Relaxed crystal structures

InBH4 (P42/nmc), relaxed in r2SCAN:
{"group": "P4_2/nmc", "origin": 1, "cell": {"a": 4.78, "c": 6.725}, "sites": [["In", "2a", 0, 0, 0], ["B", "2b", 0, 0, 0.5], ["H", "8g", 0, 0.2099, 0.6058]]}

CsInH4 (Pnma), relaxed in r2SCAN:
{"group": "Pnma", "cell": {"a": 10.185, "b": 6.214, "c": 8.121}, "sites": [["Cs", "4c", 0.1814, 0.25, 0.1626], ["In", "4c", 0.5636, 0.25, 0.8131], ["H", "4c", 0.4079, 0.25, 0.9079], ["H", "4c", 0.696, 0.25, 0.954], ["H", "8d", 0.5797, 0.02, 0.6845]]}

KInH4 (Pnma), relaxed in r2SCAN:
{"group": "Pnma", "cell": {"a": 9.075, "b": 5.91, "c": 7.55}, "sites": [["K", "4c", 0.177, 0.25, 0.1632], ["In", "4c", 0.5668, 0.25, 0.8171], ["H", "4c", 0.3937, 0.25, 0.9218], ["H", "4c", 0.7152, 0.25, 0.9679], ["H", "8d", 0.582, 0.0074, 0.6795]]}

InAlF4 (Cc), relaxed in r2SCAN:
{"group": "Cc", "cell": {"a": 13.803, "b": 4.977, "c": 5.144, "beta": 112.19}, "sites": [["In", "4a", 0, 0.2289, 0.02], ["Al", "4a", 0.25, 0.2501, 0.6455], ["F", "4a", 0.1164, 0.3491, 0.5092], ["F", "4a", 0.2205, 0.0138, 0.3513], ["F", "4a", 0.2796, 0.4869, 0.936], ["F", "4a", 0.3836, 0.1506, 0.7712]]}

InAlF4 (Cmcm), relaxed in r2SCAN:
{"group": "Cmcm", "cell": {"a": 3.63, "b": 13.867, "c": 7.14}, "sites": [["In", "4c", 0, 0.284, 0.25], ["Al", "4a", 0, 0, 0], ["F", "4b", 0, 0.5, 0], ["F", "4c", 0, 0.0282, 0.25], ["F", "8f", 0, 0.1256, 0.5528]]}

ScInF4 (Cmcm), relaxed in r2SCAN:
{"group": "Cmcm", "cell": {"a": 4.082, "b": 15.308, "c": 6.351}, "sites": [["Sc", "4c", 0, 0.0846, 0.25], ["In", "4c", 0, 0.3246, 0.25], ["F", "4a", 0, 0, 0], ["F", "4c", 0, 0.5802, 0.25], ["F", "8f", 0, 0.1831, 0.0447]]}

InGaF4 (Cc), relaxed in r2SCAN:
{"group": "Cc", "cell": {"a": 14.005, "b": 5.09, "c": 5.336, "beta": 113.43}, "sites": [["In", "4a", 0, 0.2305, 0.01], ["Ga", "4a", 0.2504, 0.2503, 0.6366], ["F", "4a", 0.1131, 0.3642, 0.4997], ["F", "4a", 0.2139, 0.0447, 0.306], ["F", "4a", 0.2872, 0.4559, 0.9622], ["F", "4a", 0.387, 0.134, 0.7541]]}

InAlF4 (Pnma), relaxed in r2SCAN:
{"group": "Pnma", "cell": {"a": 5.139, "b": 12.78, "c": 4.964}, "sites": [["Al", "4a", 0, 0, 0], ["In", "4c", 0.38, 0.25, 0.0215], ["F", "8d", 1.0107, 0.1335, 0.8995], ["F", "8d", 0.2308, 0.0298, 0.2705]]}

InGaF4 (Pnma), relaxed in r2SCAN:
{"group": "Pnma", "cell": {"a": 5.327, "b": 12.807, "c": 5.07}, "sites": [["Ga", "4a", 0, 0, 0], ["In", "4c", 0.3864, 0.25, 0.0216], ["F", "8d", 0.0243, 0.1367, 0.8801], ["F", "8d", 0.2091, 0.0381, 0.2955]]}

InGaF4 (Pnma), relaxed in r2SCANh:
{"group": "Pnma", "cell": {"a": 5.314, "b": 12.811, "c": 5.07}, "sites": [["Ga", "4a", 0, 0, 0], ["In", "4c", 0.3831, 0.25, 0.0195], ["F", "8d", 0.0223, 0.1365, 0.8837], ["F", "8d", 0.2124, 0.0364, 0.2916]]}

InGaF4 (P21/c), relaxed in r2SCAN:
{"group": "P2_1/c", "cell": {"a": 12.859, "b": 5.091, "c": 5.328, "beta": 88.89}, "sites": [["Ga", "2a", 0, 0, 0], ["Ga", "2b", 0.5, 0, 0], ["In", "4e", 0.2492, 0.0189, 0.3758], ["F", "4e", 0.1367, 0.8843, 0.0172], ["F", "4e", 0.0368, 0.2958, 0.2069], ["F", "4e", 0.3626, 0.8878, 0.9975], ["F", "4e", 0.4642, 0.2041, 0.2928]]}

InGaF4 (Pnma), relaxed in r2SCAN:
{"group": "Pnma", "cell": {"a": 5.675, "b": 13.149, "c": 5.353}, "sites": [["In", "4a", 0, 0, 0], ["Ga", "4c", 0.2953, 0.25, 1.0167], ["F", "8d", 0.0508, 0.1464, 0.8693], ["F", "8d", 0.1896, 0.0425, 0.3184]]}
